Relaxed structures from a DFT study of SiH4 adsorbed on hydroxylated hexagonal La2O3(0001), with 10.0 OH per nm²

They can include metastable forms and reference structures, such as a clean host or a free molecule. Learned potentials proposed many of the starting structures, and made any amorphous part.

A slab (H16La36O60Si), relaxed in r2SCAN+rVV10 with the first 45 atoms held:
113
Lattice="11.7859 0 0 -5.893 10.2069 0 0 0 29" pbc="T T F"
O 1.963 1.134 5
O 5.891 1.134 5
O 9.82 1.134 5
O -0.001 4.536 5
O 3.927 4.536 5
O 7.856 4.536 5
O -1.966 7.938 5
O 1.963 7.938 5
O 5.891 7.938 5
La -0.001 2.267 5.603
La 3.928 2.267 5.603
La 7.856 2.267 5.603
La -1.965 5.67 5.603
La 1.963 5.67 5.603
La 5.892 5.67 5.603
La -3.93 9.072 5.603
La -0.001 9.072 5.603
La 3.928 9.072 5.603
O 3.926 0 7.106
O 7.855 0 7.106
O 11.784 0 7.106
O 1.962 3.402 7.106
O 5.891 3.402 7.106
O 9.82 3.402 7.106
O -0.002 6.805 7.106
O 3.926 6.805 7.106
O 7.855 6.805 7.106
La 1.96 1.131 8.585
La 5.888 1.131 8.585
La 9.817 1.131 8.585
La -0.005 4.533 8.585
La 3.924 4.533 8.585
La 7.853 4.533 8.585
La -1.969 7.936 8.585
La 1.96 7.936 8.585
La 5.888 7.936 8.585
O -0.004 2.265 9.241
O 3.924 2.265 9.241
O 7.853 2.265 9.241
O -1.968 5.668 9.241
O 1.96 5.668 9.241
O 5.889 5.668 9.241
O -3.933 9.07 9.241
O -0.004 9.07 9.241
O 3.924 9.07 9.241
O 5.885 1.047 11.022
O 1.892 1.165 11.039
O 9.883 1.169 11.044
O 5.887 7.927 10.956
O 3.976 4.571 11.09
O 7.788 4.572 11.083
O -1.919 7.892 11.122
O 1.93 7.907 11.13
O -0.001 4.559 11.264
La 3.905 2.222 11.672
La 7.864 2.226 11.683
La -2.059 5.637 11.749
La 2.048 5.647 11.749
La 5.886 5.776 11.726
La -3.977 9.087 11.744
La -0.003 9.07 11.663
La -0.007 2.239 11.806
La 3.992 9.101 11.751
O 5.862 2.812 13.183
O 5.962 9.854 13.188
O 2.504 3.215 13.33
O 9.236 3.258 13.324
O -4.033 7.173 13.302
O 4.037 7.226 13.296
O 3.654 0.201 13.417
O 8.12 0.256 13.448
H 5.883 3.675 13.673
O 0.021 8.697 14.026
O 1.714 5.84 14.132
O -1.672 5.87 14.121
O 5.872 5.202 14.241
O -0.046 2.337 14.343
La 5.88 0.82 14.705
La 5.898 7.808 14.721
La 1.999 1.348 14.758
La 3.692 4.641 14.846
La 8.08 4.709 14.818
La 9.679 1.422 14.855
La -2.03 8.018 14.929
La 2.078 7.996 14.921
La -0.002 4.626 15.137
O 4.219 2.338 15.708
O 7.428 2.459 15.68
O 4.209 9.371 15.702
O -4.197 9.402 15.838
O 3.885 6.6 16.259
O 7.933 6.663 16.29
O 0.048 6.876 16.274
O -1.909 3.646 16.356
O 1.849 3.559 16.373
O -1.229 9.718 16.518
H 7.582 2.285 16.616
H 4.09 9.194 16.644
O 1.413 9.791 16.637
H 4.155 2.316 16.668
H -4.107 9.023 16.717
H 0.476 9.596 16.883
H 7.949 6.568 17.246
H 3.828 6.771 17.203
H 0.012 7.171 17.188
H -1.735 10.132 17.22
H 1.968 3.542 17.326
H 9.699 3.467 17.283
H 8.902 1.128 17.492
H 2.974 8.858 18.204
Si 8.229 0.02 18.286
H 6.864 0.221 18.877
H 8.988 0.409 19.561

A slab (H16La36O60Si), relaxed in r2SCAN+rVV10 with the first 45 atoms held:
113
Lattice="11.7859 0 0 -5.893 10.2069 0 0 0 29" pbc="T T F"
O 1.963 1.134 5
O 5.891 1.134 5
O 9.82 1.134 5
O -0.001 4.536 5
O 3.927 4.536 5
O 7.856 4.536 5
O -1.966 7.938 5
O 1.963 7.938 5
O 5.891 7.938 5
La -0.001 2.267 5.603
La 3.928 2.267 5.603
La 7.856 2.267 5.603
La -1.965 5.67 5.603
La 1.963 5.67 5.603
La 5.892 5.67 5.603
La -3.93 9.072 5.603
La -0.001 9.072 5.603
La 3.928 9.072 5.603
O 3.926 0 7.106
O 7.855 0 7.106
O 11.784 0 7.106
O 1.962 3.402 7.106
O 5.891 3.402 7.106
O 9.82 3.402 7.106
O -0.002 6.805 7.106
O 3.926 6.805 7.106
O 7.855 6.805 7.106
La 1.96 1.131 8.585
La 5.888 1.131 8.585
La 9.817 1.131 8.585
La -0.005 4.533 8.585
La 3.924 4.533 8.585
La 7.853 4.533 8.585
La -1.969 7.936 8.585
La 1.96 7.936 8.585
La 5.888 7.936 8.585
O -0.004 2.265 9.241
O 3.924 2.265 9.241
O 7.853 2.265 9.241
O -1.968 5.668 9.241
O 1.96 5.668 9.241
O 5.889 5.668 9.241
O -3.933 9.07 9.241
O -0.004 9.07 9.241
O 3.924 9.07 9.241
O 1.886 1.149 11.037
O 5.873 1.056 11.01
O 9.893 1.184 11.047
O 5.886 7.934 10.963
O 3.968 4.57 11.116
O 7.779 4.568 11.08
O -1.897 7.87 11.114
O 1.947 7.919 11.132
O -0.006 4.556 11.241
La 3.893 2.216 11.677
La 7.848 2.216 11.695
La 2.032 5.649 11.744
La 5.887 5.779 11.734
La -3.942 9.051 11.724
La 0.001 9.085 11.669
La 3.99 9.118 11.744
La 0.003 2.258 11.797
La -2.066 5.628 11.753
O 5.812 2.781 13.226
O 2.408 3.165 13.306
O -4.015 7.095 13.292
O 4.059 7.307 13.311
O -5.67 9.865 13.251
O 3.64 0.107 13.371
O 8.153 0.264 13.398
O 9.164 3.262 13.355
H 5.878 3.657 13.686
O 0.057 8.705 14.009
O -1.613 5.847 14.122
O 1.742 5.823 14.114
O 5.847 5.197 14.238
O -0.123 2.342 14.384
La 1.866 1.16 14.607
La 5.908 7.793 14.74
La 5.85 0.801 14.806
La 3.67 4.556 14.835
La 8.075 4.752 14.809
La 9.575 1.442 14.907
La -1.957 7.995 14.93
La 2.122 8.012 14.892
La 0.039 4.612 15.168
O 3.988 2.205 15.694
O 7.337 2.56 15.74
O 4.367 9.448 15.738
O -4.08 9.341 15.889
O 3.929 6.619 16.198
O -3.827 6.663 16.349
O 0.096 6.889 16.279
O -1.925 3.659 16.39
O 1.705 9.97 16.372
H 3.704 2.333 16.607
O 1.969 3.906 16.595
H 3.95 9.352 16.602
O -1.125 9.652 16.567
H 7.456 2.333 16.669
H -4.036 8.778 16.67
H 0.234 1.519 16.925
H 1.009 9.817 17.027
H -1.856 10.103 16.998
H -0.015 7.356 17.113
H 3.92 6.654 17.158
H -2.109 3.681 17.332
H 8.008 6.503 17.295
H 1.965 4.359 17.443
H 2.397 1.248 18.035
Si 0.931 1.354 18.221
H 0.448 0.108 18.871
H 0.621 2.507 19.101

A slab (H16La36O60Si), relaxed in r2SCAN+rVV10 with the first 45 atoms held:
113
Lattice="11.7859 0 0 -5.893 10.2069 0 0 0 29" pbc="T T F"
O 1.963 1.134 5
O 5.891 1.134 5
O 9.82 1.134 5
O -0.001 4.536 5
O 3.927 4.536 5
O 7.856 4.536 5
O -1.966 7.938 5
O 1.963 7.938 5
O 5.891 7.938 5
La -0.001 2.267 5.603
La 3.928 2.267 5.603
La 7.856 2.267 5.603
La -1.965 5.67 5.603
La 1.963 5.67 5.603
La 5.892 5.67 5.603
La -3.93 9.072 5.603
La -0.001 9.072 5.603
La 3.928 9.072 5.603
O 3.926 0 7.106
O 7.855 0 7.106
O 11.784 0 7.106
O 1.962 3.402 7.106
O 5.891 3.402 7.106
O 9.82 3.402 7.106
O -0.002 6.805 7.106
O 3.926 6.805 7.106
O 7.855 6.805 7.106
La 1.96 1.131 8.585
La 5.888 1.131 8.585
La 9.817 1.131 8.585
La -0.005 4.533 8.585
La 3.924 4.533 8.585
La 7.853 4.533 8.585
La -1.969 7.936 8.585
La 1.96 7.936 8.585
La 5.888 7.936 8.585
O -0.004 2.265 9.241
O 3.924 2.265 9.241
O 7.853 2.265 9.241
O -1.968 5.668 9.241
O 1.96 5.668 9.241
O 5.889 5.668 9.241
O -3.933 9.07 9.241
O -0.004 9.07 9.241
O 3.924 9.07 9.241
O 5.888 7.916 10.942
O 5.869 1.052 11.014
O 1.903 1.159 11.033
O 9.879 1.18 11.02
O 3.954 4.574 11.098
O 7.771 4.565 11.068
O -1.886 7.888 11.137
O 1.938 7.908 11.137
O 0.013 4.567 11.321
La 3.897 2.234 11.68
La 7.852 2.225 11.687
La -2.071 5.632 11.74
La 5.878 5.768 11.725
La -3.963 9.069 11.708
La 0.019 9.086 11.695
La 4.004 9.116 11.727
La -0.009 2.231 11.773
La 2.052 5.66 11.801
O 5.828 2.775 13.192
O 6.068 9.796 13.179
O 2.408 3.259 13.311
O 9.24 3.315 13.305
O -4.011 7.104 13.266
O 4.022 7.295 13.293
O 3.642 0.098 13.407
O 8.152 0.235 13.355
H 5.855 3.637 13.68
O -1.598 5.916 14.095
O 0.083 8.654 14.097
O 5.81 5.201 14.209
O -0.134 2.222 14.268
O 1.719 5.876 14.287
La 1.91 1.258 14.691
La 5.922 7.802 14.717
La 5.864 0.807 14.823
La 8.066 4.779 14.777
La -2.079 8.063 14.79
La 9.536 1.43 14.9
La -0.026 4.445 14.929
La 3.658 4.596 14.925
La 2.23 8.108 14.881
O 7.268 2.664 15.636
O 4.119 2.218 15.719
O 4.478 9.492 15.739
O -4.103 9.383 15.842
O 7.763 0.093 16.238
O 4.007 6.677 16.195
O 1.825 3.36 16.29
O -1.98 3.593 16.266
O -3.828 6.696 16.263
H -0.575 6.425 16.484
O -1.085 9.52 16.531
H 3.726 2.313 16.594
H 7.477 2.456 16.553
H 4.19 9.34 16.645
H -4.054 8.929 16.688
H 3.77 6.725 17.127
H 0.246 8.512 17.063
H 1.7 9.894 17.095
H 1.47 3.612 17.151
H -1.699 3.816 17.162
H -3.727 6.579 17.211
O 1.013 7.904 17.226
H -1.611 9.896 17.241
H -0.022 4.772 17.68
Si 0.41 6.321 17.688
H 1.844 5.862 17.835
H -0.303 6.612 18.962

A slab (H16La36O60Si), relaxed in r2SCAN+rVV10 with the first 45 atoms held:
113
Lattice="11.7859 0 0 -5.893 10.2069 0 0 0 29" pbc="T T F"
O 1.963 1.134 5
O 5.891 1.134 5
O 9.82 1.134 5
O -0.001 4.536 5
O 3.927 4.536 5
O 7.856 4.536 5
O -1.966 7.938 5
O 1.963 7.938 5
O 5.891 7.938 5
La -0.001 2.267 5.603
La 3.928 2.267 5.603
La 7.856 2.267 5.603
La -1.965 5.67 5.603
La 1.963 5.67 5.603
La 5.892 5.67 5.603
La -3.93 9.072 5.603
La -0.001 9.072 5.603
La 3.928 9.072 5.603
O 3.926 0 7.106
O 7.855 0 7.106
O 11.784 0 7.106
O 1.962 3.402 7.106
O 5.891 3.402 7.106
O 9.82 3.402 7.106
O -0.002 6.805 7.106
O 3.926 6.805 7.106
O 7.855 6.805 7.106
La 1.96 1.131 8.585
La 5.888 1.131 8.585
La 9.817 1.131 8.585
La -0.005 4.533 8.585
La 3.924 4.533 8.585
La 7.853 4.533 8.585
La -1.969 7.936 8.585
La 1.96 7.936 8.585
La 5.888 7.936 8.585
O -0.004 2.265 9.241
O 3.924 2.265 9.241
O 7.853 2.265 9.241
O -1.968 5.668 9.241
O 1.96 5.668 9.241
O 5.889 5.668 9.241
O -3.933 9.07 9.241
O -0.004 9.07 9.241
O 3.924 9.07 9.241
O 1.887 1.149 11.037
O 5.873 1.056 11.011
O 9.893 1.184 11.046
O 5.885 7.934 10.963
O 3.968 4.57 11.116
O 7.778 4.567 11.081
O -1.897 7.87 11.113
O 1.947 7.918 11.132
O -0.006 4.556 11.242
La 3.893 2.216 11.677
La 7.848 2.215 11.695
La 2.032 5.649 11.745
La 5.888 5.779 11.734
La -3.943 9.051 11.724
La 0 9.085 11.67
La 3.99 9.118 11.744
La 0.003 2.258 11.797
La -2.066 5.629 11.753
O 5.812 2.781 13.226
O 2.409 3.165 13.305
O -4.015 7.096 13.292
O 4.058 7.309 13.313
O -5.67 9.865 13.251
O 3.639 0.106 13.371
O 8.155 0.264 13.399
O 9.165 3.261 13.355
H 5.878 3.658 13.685
O 0.057 8.705 14.009
O -1.615 5.847 14.122
O 1.742 5.823 14.115
O 5.847 5.197 14.238
O -0.123 2.342 14.384
La 1.866 1.16 14.607
La 5.908 7.793 14.741
La 5.85 0.801 14.806
La 3.67 4.555 14.835
La 8.074 4.75 14.809
La 9.576 1.441 14.908
La -1.958 7.995 14.93
La 2.123 8.012 14.892
La 0.038 4.612 15.167
O 3.987 2.205 15.694
O 7.338 2.558 15.742
O 4.367 9.448 15.74
O -4.081 9.342 15.889
O 3.929 6.617 16.199
O -3.83 6.662 16.347
O 0.095 6.888 16.28
O -1.925 3.659 16.39
O 1.704 9.969 16.373
H 3.706 2.332 16.607
O 1.968 3.905 16.596
H 3.948 9.354 16.604
O -1.126 9.653 16.566
H 7.456 2.329 16.67
H -4.039 8.785 16.674
H 0.241 1.529 16.922
H 1.008 9.817 17.027
H -1.859 10.104 16.994
H -0.015 7.353 17.115
H 3.92 6.655 17.159
H -2.111 3.685 17.332
H 8.003 6.506 17.294
H 1.962 4.367 17.441
H 2.4 1.266 18.044
Si 0.934 1.39 18.224
H 0.441 0.16 18.897
H 0.628 2.562 19.081
